Cs3RbSr4Sb4 (I4mm)

Cs3RbSr4Sb4 was derived from RbSrSb (P4/nmm; itself a constructed crystal) by replacing 75% of the Rb by Cs in an ordered pattern.

How was it computed?
HSE06: hybrid DFT, gave the structure
r2SCAN: meta-GGA DFT, relaxed for itself
PET-OMAD-S: machine-learned potential, relaxed for itself

Computing times, on virtual CPUs of a shared AMD EPYC server
Method | k-points | One run
HSE06 | 3×3×3 | 65 s on 4 CPUs
r2SCAN | 4×4×4 | 1.7 min on 1 CPU
PET-OMAD-S | n/a | under 1 s on 1 CPU
One run is the wall time to compute the 12-atom cell from scratch, at fixed geometry with those k-points, plus any analysis of its bands, orbitals and charges, which differs between methods. Semilocal runs correct the energies, forces and stresses of HSE06 for a coarse k-mesh, and a single run's time leaves them out.

Spin-orbit coupling is left out of the properties listed below, though the crystal holds Sb.

What does the calculation predict?
Band gap (eV): HSE06 gives 1.80, r2SCAN gives 1.67
Formation energy (eV/atom): HSE06 gives −0.905, r2SCAN gives −0.998, PET-OMAD-S gives −0.802
Volume per atom (Å³): HSE06 gives 47.89, r2SCAN gives 47.87, PET-OMAD-S gives 45.66
Bulk modulus (GPa): HSE06 gives 16, r2SCAN gives 16, PET-OMAD-S gives 16
Harmonic-mean electron mass (m_e): HSE06 gives 0.228, r2SCAN gives 0.249
Harmonic-mean hole mass (m_e): HSE06 gives 0.92, r2SCAN gives 0.97

In HSE06 the gap is indirect.

What is known of its stability?
At 0 K, PBEsol in a DFT program finds no imaginary vibration at the zone centre.

Where are the atoms?
data_Cs3RbSr4Sb4
_symmetry_space_group_name_H-M 'I4mm'
_symmetry_Int_Tables_number 107
_cell_length_a 8.08
_cell_length_b 8.08
_cell_length_c 17.602
_cell_angle_alpha 90
_cell_angle_beta 90
_cell_angle_gamma 90
loop_
_atom_site_label
_atom_site_fract_x
_atom_site_fract_y
_atom_site_fract_z
Cs1 0 0 0.936
Rb1 0 0 0.4352
Cs2 0 0.5 0.0648
Sr1 0.2503 0.2503 0.25
Sb1 0 0 0.154
Sb2 0 0 0.6507
Sb3 0 0.5 0.3472